Relaxed surfaces of Al2O3 (P21/c)

Miller indices refer to the conventional cell with roughly a = 8.4 Å, b = 7.9 Å, c = 12.5 Å, beta = 116.6°. A slab's termination, or an adsorbate's site, needn't be the most stable one. Unless it was free, the lattice is the bulk crystal's, which may come from another functional.

A (10-2) slab (64 Al and 96 O atoms), relaxed in r2SCAN:
160
Lattice="7.9154 0 0 0 15.6869 0 0 0 25.7239" pbc="T T F"
O 7.768 3.602 7.585
O 4.105 11.445 7.585
O 0.244 6.963 7.671
O 3.693 7.557 7.652
O 3.714 14.807 7.671
O 0.265 15.401 7.652
O 4.146 3.81 7.836
O 7.727 11.653 7.836
O 1.942 1.603 7.946
O 2.016 9.446 7.946
Al 0.05 1.626 8.048
O 6.143 1.815 8.011
Al 0.544 5.123 8.007
O 5.911 5.576 8.006
Al 3.908 9.469 8.048
O 5.73 9.658 8.011
Al 3.413 12.966 8.007
O 5.962 13.419 8.006
Al 5.955 3.652 8.103
O 2.228 5.584 8.075
Al 4.094 5.728 8.12
Al 1.916 7.615 8.078
Al 5.918 11.495 8.103
O 1.73 13.427 8.075
Al 7.779 13.572 8.12
Al 2.042 15.459 8.078
Al 3.076 2.711 8.804
Al 0.882 10.555 8.804
Al 6.885 6.782 8.898
Al 4.988 14.626 8.898
Al 5.952 1.668 9.842
O 0.127 5.606 9.822
Al 5.922 9.511 9.842
O 3.83 13.45 9.822
O 7.832 1.6 9.852
O 4.038 1.679 9.92
O 5.915 3.529 9.925
O 2.103 3.721 9.946
O 3.968 5.588 9.938
O 2.015 7.42 9.874
O 4.041 9.444 9.852
O 7.835 9.523 9.92
O 5.958 11.372 9.925
O 1.855 11.565 9.946
O 7.905 13.432 9.938
O 1.942 15.264 9.874
Al 2.161 5.598 10.001
O 5.969 7.66 10.028
Al 1.797 13.441 10.001
O 5.904 15.504 10.028
Al 0.94 0.625 10.814
Al 3.017 8.468 10.814
Al 4.913 4.517 10.926
Al 6.96 12.361 10.926
Al 3.907 1.499 11.74
Al 1.907 3.509 11.748
Al 0.051 9.342 11.74
Al 2.051 11.352 11.748
O 5.864 1.549 11.825
O 1.886 5.473 11.848
Al 7.868 5.543 11.776
Al 5.791 7.485 11.836
O 6.01 9.392 11.825
O 2.072 13.316 11.848
Al 4.005 13.387 11.776
Al 6.082 15.329 11.836
O 1.988 1.637 11.883
O 0.093 3.7 11.943
O 5.986 5.581 11.936
O 3.945 7.463 11.944
O 1.97 9.48 11.883
O 3.864 11.544 11.943
O 5.887 13.425 11.936
O 0.013 15.306 11.944
O 3.858 3.456 11.971
O 7.726 7.465 12.049
O 0.1 11.299 11.971
O 4.147 15.308 12.049
Al 6.921 2.625 12.761
Al 4.952 10.468 12.761
Al 2.964 6.412 12.963
Al 0.994 14.256 12.963
O 3.768 1.572 13.675
O 0.189 9.415 13.675
O 7.903 1.575 13.78
O 2.029 3.456 13.788
O 4.051 5.337 13.781
O 7.815 5.581 13.753
O 5.945 7.4 13.841
O 3.97 9.418 13.78
O 1.929 11.299 13.788
O 7.822 13.18 13.781
O 4.058 13.425 13.753
O 5.928 15.244 13.841
Al 1.833 1.552 13.888
Al 3.91 3.494 13.948
O 5.844 3.564 13.876
O 1.906 7.489 13.899
Al 2.125 9.395 13.888
Al 0.047 11.337 13.948
O 6.029 11.408 13.876
O 2.052 15.332 13.899
Al 5.864 5.528 13.976
Al 7.865 7.539 13.984
Al 6.009 13.372 13.976
Al 4.008 15.382 13.984
Al 0.955 4.52 14.798
Al 3.003 12.363 14.798
Al 6.975 0.569 14.91
Al 4.898 8.412 14.91
O 2.011 1.377 15.696
Al 6.118 3.439 15.723
O 1.946 9.22 15.696
Al 5.755 11.283 15.723
O 5.973 1.617 15.849
O 0.01 3.449 15.786
O 6.06 5.316 15.778
O 1.957 5.509 15.799
O 0.08 7.358 15.804
O 5.9 9.46 15.849
O 3.947 11.292 15.786
O 5.813 13.159 15.778
O 2.001 13.352 15.799
O 3.877 15.201 15.804
O 4.085 3.431 15.901
Al 1.994 7.369 15.881
O 3.874 7.437 15.872
O 7.788 11.274 15.901
Al 1.964 15.212 15.881
O 0.083 15.28 15.872
Al 2.927 2.255 16.825
Al 1.031 10.098 16.825
Al 7.034 6.326 16.92
Al 4.839 14.169 16.92
Al 5.874 1.422 17.646
Al 0.136 3.309 17.604
O 6.185 3.453 17.649
Al 1.997 5.385 17.621
Al 5.999 9.265 17.646
Al 3.821 11.152 17.604
O 5.688 11.297 17.649
Al 1.96 13.229 17.621
O 1.953 3.462 17.718
Al 4.502 3.915 17.717
O 2.186 7.222 17.713
Al 4.007 7.411 17.676
O 2.005 11.305 17.718
Al 7.371 11.758 17.717
O 1.772 15.066 17.713
Al 7.866 15.255 17.676
O 5.9 7.434 17.778
O 5.973 15.278 17.778
O 0.188 5.227 17.888
O 3.769 13.071 17.888
O 7.65 1.48 18.071
O 4.201 2.074 18.053
O 3.81 5.435 18.138
O 4.223 9.323 18.071
O 7.672 9.917 18.053
O 0.148 13.278 18.138

A (001) slab (32 Al and 48 O atoms), relaxed in r2SCAN:
80
Lattice="7.9154 0 0 0 8.481 0 0 0 25.094" pbc="T T F"
O 6.07 1.168 7.292
O 6.618 4.192 7.358
Al 7.608 0.254 7.488
O 6.63 7.279 7.541
O 1.402 8.257 7.504
O 0.37 1.887 8.129
Al 6.653 2.665 8.05
O 0.959 5.564 8.084
Al 7.046 5.671 8.05
Al 5.033 8.48 8.276
O 3.911 7.014 8.401
O 3.738 1.379 8.456
O 3.719 4.196 8.584
Al 2.092 7.043 8.6
Al 1.959 1.198 8.661
Al 1.991 4.342 8.878
Al 4.235 5.651 9.635
O 5.966 2.788 9.747
O 6.155 5.675 9.734
O 6.022 0.022 9.819
Al 4.038 2.741 9.754
O 2.06 2.792 9.842
O 2.069 8.364 9.885
O 2.318 5.739 10.003
O 0.202 4.26 11.041
O 4.361 4.388 11.02
Al 6.211 7.113 10.995
O 4.181 1.429 11.082
Al 6.087 1.396 11.087
Al 6.228 4.197 11.098
O 4.292 6.948 11.158
Al 3.226 8.441 11.196
O 0.039 1.355 11.298
Al 1.147 5.745 11.312
O 0.09 7.096 11.311
Al 1.066 2.731 11.388
O 6.061 2.822 12.315
O 6.121 5.617 12.415
O 6.186 8.449 12.4
Al 0.229 0.03 12.542
Al 4.187 5.552 12.552
O 2.229 5.615 12.694
O 2.164 8.446 12.679
O 2.104 2.76 12.779
Al 5.024 2.851 13.706
O 3.996 4.227 13.796
O 4.047 6.967 13.783
Al 5.104 8.318 13.782
Al 7.184 5.623 13.898
O 0.334 7.115 13.936
Al 2.27 1.385 13.996
O 0.223 4.154 14.012
Al 2.13 4.187 14.007
O 0.404 1.194 14.074
O 4.16 1.322 14.053
Al 2.253 6.95 14.099
O 6.276 8.324 15.091
O 6.027 5.699 15.209
Al 0.08 2.842 15.339
O 2.008 2.794 15.347
O 6.018 2.79 15.252
O 2.064 5.56 15.275
O 2.197 8.388 15.36
Al 0.277 8.412 15.459
Al 5.948 1.24 16.216
Al 5.917 4.384 16.433
O 7.676 1.386 16.51
Al 6.05 7.02 16.493
O 7.696 4.203 16.638
O 7.869 7.049 16.693
Al 1.075 5.583 16.818
O 4.917 0.018 17.01
Al 2.696 2.918 17.043
O 4.328 3.695 16.965
Al 3.089 8.392 17.044
Al 3.65 5.329 17.606
O 5.359 5.806 17.59
O 2.673 6.784 17.553
O 2.66 1.39 17.736
O 2.113 4.415 17.802

A (100) slab (64 Al and 96 O atoms), relaxed in r2SCAN:
160
Lattice="7.9154 0 0 0 12.4515 0 0 0 29.0628" pbc="T T F"
O 2.07 0.089 6.817
O 1.887 6.315 6.817
O 0.249 2.312 7.478
O 3.709 8.538 7.478
Al 1.867 1.631 7.597
Al 2.09 7.857 7.597
Al 1.077 5.176 7.735
Al 2.881 11.402 7.735
O 3.631 2.151 7.784
O 0.327 8.376 7.784
O 5.774 3.863 8.306
O 6.1 10.089 8.306
O 2.069 3.969 8.447
O 1.889 10.195 8.447
Al 3.94 3.786 8.471
Al 0.018 10.011 8.471
Al 6.948 2.576 8.671
O 7.669 5.82 8.655
Al 4.925 8.802 8.671
O 4.204 12.046 8.655
O 4.107 5.581 8.863
O 7.766 11.807 8.863
Al 5.917 5.539 9.033
Al 5.956 11.764 9.033
O 1.973 1.273 9.48
Al 3.936 1.275 9.46
O 5.92 1.25 9.454
Al 0.021 7.501 9.46
O 1.984 7.499 9.48
O 5.953 7.476 9.454
O 7.878 3.225 10.093
Al 3.039 6.188 10.138
O 3.995 9.451 10.093
Al 0.919 12.413 10.138
O 3.755 3.038 10.151
Al 1.8 3.279 10.159
O 0.203 9.264 10.151
Al 2.158 9.504 10.159
O 5.978 5.253 10.792
O 5.895 11.479 10.792
O 2.034 4.969 10.858
O 1.924 11.194 10.858
O 0.012 0.783 11.418
Al 6.085 0.761 11.384
O 4.19 0.952 11.433
Al 6.993 3.987 11.423
O 3.946 7.009 11.418
Al 5.789 6.987 11.384
O 7.683 7.178 11.433
Al 4.88 10.213 11.423
O 2.021 2.707 11.999
Al 4.014 2.756 11.975
O 1.937 8.933 11.999
Al 7.859 8.982 11.975
O 5.961 2.636 12.063
O 5.912 8.862 12.063
O 0.123 4.667 12.62
O 3.835 10.893 12.62
Al 1 1.439 12.729
O 3.879 4.433 12.685
Al 1.981 4.532 12.663
Al 2.957 7.664 12.729
O 0.079 10.659 12.685
Al 1.977 10.758 12.663
Al 4.022 0.135 13.246
Al 7.851 6.361 13.246
O 2.071 0.131 13.326
O 5.93 0.261 13.251
O 1.886 6.357 13.326
O 5.943 6.487 13.251
O 4.065 2.005 13.777
O 7.808 8.231 13.777
Al 6.044 2.177 13.907
Al 4.874 5.16 13.937
Al 5.829 8.403 13.907
Al 6.999 11.386 13.937
O 7.854 1.945 13.998
O 4.019 8.171 13.998
O 2.056 4.036 14.474
O 1.901 10.261 14.474
O 5.859 3.862 14.589
O 6.014 10.088 14.589
Al 3.041 2.737 15.125
O 0.061 5.953 15.065
Al 0.917 8.963 15.125
O 3.896 12.178 15.065
Al 1.871 5.72 15.156
Al 2.087 11.946 15.156
O 3.85 5.892 15.286
O 0.107 12.118 15.286
O 6.029 1.54 15.737
O 5.844 7.766 15.737
O 1.973 1.41 15.812
Al 0.064 1.537 15.817
O 1.985 7.636 15.812
Al 3.893 7.763 15.817
Al 4.958 0.233 16.334
Al 6.915 6.459 16.334
O 7.793 3.231 16.443
Al 5.935 3.365 16.4
O 4.037 3.464 16.378
O 4.08 9.456 16.443
Al 5.939 9.591 16.4
O 7.836 9.69 16.378
O 1.954 5.262 17
O 2.004 11.487 17
Al 3.901 5.141 17.088
O 5.895 5.19 17.063
Al 0.057 11.367 17.088
O 5.978 11.416 17.063
O 0.233 0.719 17.63
O 3.969 0.889 17.645
Al 0.922 3.911 17.64
O 3.725 6.945 17.63
O 7.904 7.114 17.645
Al 3.036 10.136 17.64
Al 2.127 0.911 17.679
Al 1.831 7.136 17.679
O 5.882 2.929 18.205
O 5.992 9.155 18.205
O 1.937 2.644 18.271
O 2.021 8.87 18.271
Al 4.877 1.71 18.925
Al 6.116 4.619 18.904
O 4.161 4.859 18.911
Al 6.996 7.936 18.925
Al 5.757 10.845 18.904
O 7.712 11.085 18.911
O 0.037 4.673 18.969
O 3.92 10.898 18.969
O 1.962 0.421 19.609
O 5.931 0.399 19.583
Al 7.894 0.397 19.603
O 1.995 6.647 19.609
Al 3.979 6.622 19.603
O 5.942 6.624 19.583
Al 1.999 2.359 20.03
Al 1.959 8.585 20.03
O 3.809 2.316 20.2
O 0.149 8.542 20.2
O 0.246 2.077 20.408
Al 0.968 5.321 20.392
O 3.712 8.303 20.408
Al 2.99 11.547 20.392
O 5.846 3.929 20.616
Al 3.975 4.112 20.592
O 6.027 10.154 20.616
Al 7.898 10.338 20.592
O 2.142 4.034 20.757
O 1.816 10.26 20.757
Al 6.839 2.721 21.328
O 4.285 5.747 21.279
Al 5.034 8.947 21.328
O 7.588 11.973 21.279
Al 5.825 0.041 21.466
Al 6.048 6.266 21.466
O 7.667 5.585 21.585
O 4.207 11.811 21.585
O 6.028 1.583 22.246
O 5.845 7.809 22.246

A (011) slab (64 Al and 96 O atoms), relaxed in r2SCAN:
160
Lattice="8.481 0 0 2.6836 13.5678 0 0 0 26.8493" pbc="T T F"
O 8.504 1.419 7.066
O 5.685 1.439 7.238
O 2.823 1.474 7.235
Al 2.741 13.265 7.238
O 4.226 5.244 7.686
O 1.316 5.828 7.788
O 7.037 5.921 7.832
O 9.776 12.539 7.758
O 4.178 12.551 7.775
Al 4.246 2.424 7.889
Al 1.395 2.325 7.991
Al 7.116 2.3 7.956
O 6.948 12.631 7.964
Al 2.851 0.031 8.429
Al 8.392 13.539 8.378
Al 5.693 5.19 8.536
Al 2.738 5.297 8.527
Al 8.469 6.574 8.575
O 5.58 10.245 8.567
O 2.771 10.265 8.622
O 8.467 3.287 8.651
O 2.75 3.395 8.732
O 5.75 3.35 8.711
O 8.383 10.255 8.771
Al 5.671 8.593 9.039
Al 9.818 11.245 9.144
Al 4.165 11.253 9.158
Al 6.978 11.276 9.246
O 1.528 1.15 9.437
O 6.998 1.156 9.443
O 4.228 1.359 9.436
O 4.138 7.894 9.406
O 7.199 7.862 9.483
O 9.686 7.906 9.623
Al 2.721 8.965 9.914
O 5.493 12.432 10
O 8.421 12.489 10.004
O 2.719 12.383 10.125
O 2.766 5.802 10.235
Al 8.516 0.584 10.314
Al 5.678 2.226 10.313
Al 8.463 3.942 10.313
O 5.627 5.673 10.334
O 8.428 5.73 10.3
Al 8.423 9.159 10.259
Al 2.835 2.466 10.363
O 6.935 10.167 10.827
O 9.957 10.172 10.779
O 4.048 10.212 10.867
Al 4.163 6.752 10.971
O 1.395 3.265 11.099
O 6.946 3.323 11.146
Al 1.402 6.684 11.081
Al 6.983 6.814 11.144
O 4.375 3.191 11.172
O 5.56 7.909 11.574
O 2.778 7.872 11.693
Al 5.53 9.658 11.742
Al 2.674 11.305 11.696
Al 8.44 12.893 11.731
Al 5.446 12.995 11.702
O 8.369 7.911 11.807
O 2.826 1.225 11.858
O 5.7 1.152 11.899
O 8.479 1.262 11.905
Al 5.574 4.565 11.906
O 4.219 5.617 12.464
O 6.982 5.586 12.517
O 9.81 12.239 12.548
O 4.09 12.271 12.501
O 6.918 12.456 12.522
O 1.329 5.646 12.648
Al 7.107 2.125 12.734
Al 1.386 2.272 12.708
Al 4.198 2.196 12.839
O 2.826 3.284 13.337
Al 2.842 5.029 13.34
O 2.741 10.27 13.342
O 5.629 3.331 13.393
Al 2.816 8.464 13.371
O 8.423 3.298 13.507
Al 8.349 5.104 13.478
Al 8.322 8.539 13.509
O 5.535 10.236 13.456
O 8.338 10.284 13.513
Al 6.967 11.372 14.011
Al 9.779 11.296 14.141
Al 4.058 11.443 14.116
O 9.835 7.922 14.201
O 4.247 1.112 14.328
O 1.354 1.329 14.302
O 7.074 1.297 14.348
O 4.183 7.982 14.333
O 6.945 7.951 14.385
Al 5.59 9.003 14.943
O 2.685 12.306 14.945
O 2.795 5.656 15.042
O 8.339 12.343 14.991
O 5.464 12.415 14.95
Al 5.719 0.573 15.147
Al 2.725 0.675 15.119
Al 5.635 3.91 15.108
Al 8.491 2.263 15.153
O 8.387 5.695 15.156
O 5.605 5.659 15.276
Al 4.181 6.754 15.705
O 4.218 10.245 15.704
O 6.79 10.376 15.677
Al 9.763 6.884 15.768
O 9.77 10.303 15.751
Al 7.002 6.816 15.878
O 4.229 3.4 16.023
O 7.117 3.356 15.982
O 1.207 3.395 16.07
O 2.737 7.838 16.549
O 5.537 7.895 16.516
Al 2.701 9.626 16.537
Al 8.33 11.102 16.486
Al 5.487 11.342 16.536
Al 2.648 12.984 16.536
Al 2.742 4.409 16.59
O 8.398 7.766 16.614
O 8.446 1.185 16.724
O 2.744 1.079 16.845
O 5.671 1.136 16.849
Al 8.443 4.603 16.935
O 1.479 5.662 17.227
O 3.965 5.705 17.366
O 7.026 5.674 17.443
O 6.936 12.209 17.414
O 4.166 12.412 17.406
O 9.637 12.418 17.413
Al 4.187 2.292 17.603
Al 1.347 2.323 17.705
Al 7 2.315 17.692
Al 5.494 4.975 17.811
O 2.782 3.313 18.078
O 5.414 10.218 18.138
O 8.414 10.173 18.118
O 8.393 3.303 18.228
O 2.697 10.281 18.198
O 5.585 3.322 18.283
Al 2.696 6.994 18.274
Al 8.427 8.271 18.323
Al 5.472 8.378 18.314
Al 8.313 13.537 18.42
Al 2.773 0.029 18.472
O 4.217 0.936 18.885
Al 9.769 11.243 18.858
Al 4.048 11.268 18.893
O 4.128 7.647 19.018
Al 6.919 11.144 18.961
O 1.388 1.028 19.092
O 6.986 1.017 19.074
O 9.849 7.74 19.062
O 6.939 8.324 19.164
Al 8.424 0.303 19.611
O 5.48 12.129 19.611
O 8.341 12.093 19.614
O 2.661 12.149 19.784
